Relaxed structures: GaSb/InAs0.9375Sb0.0625 on Al0.3125Ga0.6875Sb(110)

Each layer is strained to the substrate's lattice, and an alloy is one quasirandom cell.

Bulk GaSb, strained in its (110) plane (GaSb), relaxed in r2SCAN+rVV10:
{"group": "Imm2", "cell": {"a": 4.314, "b": 4.332, "c": 6.126}, "sites": [["Ga", "2a", 0, 0, 0.2502], ["Sb", "2b", 0, 0.5, 0.4998]]}

Bulk InAs0.9375Sb0.0625, strained in its (110) plane (InAs0.9375Sb0.0625), relaxed in r2SCAN+rVV10:
{"group": "Pm", "cell": {"a": 8.637, "b": 8.663, "c": 12.252, "beta": 90.0}, "sites": [["As", "1a", 0.125, 0, 0.3751], ["As", "1a", 0.125, 0, 0.8751], ["As", "1a", 0.625, 0, 0.3752], ["As", "1a", 0.625, 0, 0.875], ["As", "1b", 0.125, 0.5, 0.8752], ["As", "1b", 0.125, 0.5, 0.375], ["As", "1b", 0.625, 0.5, 0.3751], ["As", "2c", 0.3727, 0.2483, 0.1273], ["As", "2c", 0.3733, 0.2477, 0.6229], ["As", "2c", 0.8766, 0.2477, 0.6229], ["As", "2c", 0.8773, 0.2483, 0.1273], ["In", "1a", 0.3735, 0, 0.2519], ["In", "1a", 0.3746, 0, 0.75], ["In", "1a", 0.8755, 0, 0.75], ["In", "1a", 0.8765, 0, 0.2519], ["In", "1b", 0.3649, 0.5, 0.7432], ["In", "1b", 0.3751, 0.5, 0.2502], ["In", "1b", 0.875, 0.5, 0.2502], ["In", "1b", 0.8851, 0.5, 0.7432], ["In", "2c", 0.125, 0.2496, 0.9997], ["In", "2c", 0.125, 0.2485, 0.4979], ["In", "2c", 0.625, 0.25, 0.4996], ["In", "2c", 0.625, 0.2399, 0.0065], ["Sb", "1b", 0.625, 0.5, 0.8752]]}

A superlattice of the two layers (30 As, 32 Ga, 32 In and 34 Sb atoms), relaxed in r2SCAN:
128
Lattice="8.6635 0 0 0 12.252 0 0 0 34.5315" pbc="T T T"
Ga 0.002 0.112 1.023
Ga 4.33 0.112 1.023
Ga 0.008 6.222 1.049
Ga 4.324 6.222 1.049
Sb 6.498 4.708 1.106
Sb 2.166 10.838 1.103
Sb 6.498 10.838 1.134
Sb 2.166 4.706 1.15
Sb 4.336 1.639 3.206
Sb 8.659 1.639 3.206
Sb 4.336 7.782 3.205
Sb 8.659 7.782 3.205
Ga 2.166 3.156 3.279
Ga 6.498 3.175 3.257
Ga 2.166 9.305 3.256
Ga 6.498 9.317 3.286
Ga -0.001 0.11 5.373
Ga 4.333 0.11 5.373
Sb 2.166 4.709 5.415
Sb 6.498 4.71 5.408
Ga 0 6.239 5.364
Ga 4.331 6.239 5.364
Sb 2.166 10.836 5.411
Sb 6.498 10.838 5.435
Sb 0.001 1.647 7.535
Sb 4.331 1.647 7.535
Sb 0.001 7.768 7.534
Sb 4.331 7.768 7.534
Ga 2.166 3.176 7.571
Ga 6.498 3.175 7.566
Ga 2.166 9.298 7.567
Ga 6.498 9.294 7.578
Ga 0.001 0.11 9.692
Ga 4.331 0.11 9.692
Sb 2.166 4.708 9.727
Sb 6.498 4.707 9.727
Ga 0.001 6.234 9.692
Ga 4.331 6.234 9.692
Sb 2.166 10.833 9.727
Sb 6.498 10.834 9.726
Sb 0.001 1.649 11.847
Sb 4.331 1.649 11.847
Sb 0.001 7.77 11.847
Sb 4.331 7.77 11.847
Ga 2.166 3.177 11.889
Ga 6.498 3.176 11.894
Ga 2.166 9.3 11.893
Ga 6.498 9.296 11.88
Ga 0 0.111 13.996
Ga 4.331 0.111 13.996
Ga 0.001 6.237 14
Ga 4.331 6.237 14
Sb 6.498 10.838 14.031
Sb 2.166 4.706 14.055
Sb 6.498 4.707 14.063
Sb 2.166 10.834 14.059
Sb 4.335 7.775 16.147
Sb 8.66 7.775 16.147
Sb 4.336 1.633 16.153
Sb 8.66 1.633 16.153
Ga 2.166 3.15 16.214
Ga 6.498 3.164 16.235
Ga 2.166 9.296 16.234
Ga 6.498 9.307 16.194
As 2.166 4.489 18.269
As 6.498 4.487 18.309
In 0.006 6.006 18.342
In 4.325 6.006 18.342
As 2.166 10.615 18.314
As 6.498 10.613 18.269
In 0.001 12.144 18.374
In 4.331 12.144 18.374
In 6.498 8.974 20.341
In 2.166 2.986 20.442
As 0.019 1.453 20.503
As 4.313 1.453 20.503
In 6.498 2.949 20.475
As 0.022 7.509 20.5
As 4.31 7.509 20.5
In 2.166 9.068 20.468
As 2.166 4.483 22.632
As 6.498 4.481 22.639
As 2.166 10.605 22.635
Sb 6.498 10.601 22.599
In -0.001 6.005 22.676
In 4.333 6.005 22.676
In 0.088 12.216 22.675
In 4.244 12.216 22.675
As 0.013 1.446 24.848
As 4.318 1.446 24.848
In 2.166 2.972 24.808
In 6.498 2.952 24.799
As 0.018 7.521 24.841
As 4.314 7.521 24.841
In 2.166 9.077 24.801
In 6.498 9.001 24.867
As 2.166 4.483 26.957
As 6.498 4.482 26.958
In 0.012 5.989 26.988
In 4.32 5.989 26.988
As 2.166 10.609 26.957
As 6.498 10.608 26.952
In 0.003 12.135 26.989
In 4.329 12.135 26.989
In 6.498 8.997 29.029
As 0.013 1.442 29.133
As 4.318 1.442 29.133
In 6.498 2.949 29.11
In 2.166 2.968 29.1
As 0.018 7.519 29.137
As 4.314 7.519 29.137
In 2.166 9.074 29.105
As 2.166 4.485 31.267
As 6.498 4.484 31.261
In -0.001 6.005 31.315
In 4.332 6.005 31.315
As 2.166 10.607 31.262
Sb 6.498 10.602 31.289
In 0.087 12.215 31.32
In 4.244 12.215 31.32
In 6.498 2.966 33.418
In 2.166 9.09 33.425
As 0.019 1.465 33.497
As 4.313 1.465 33.497
In 2.166 3.006 33.452
As 0.024 7.522 33.499
As 4.308 7.522 33.499
In 6.498 8.992 33.546
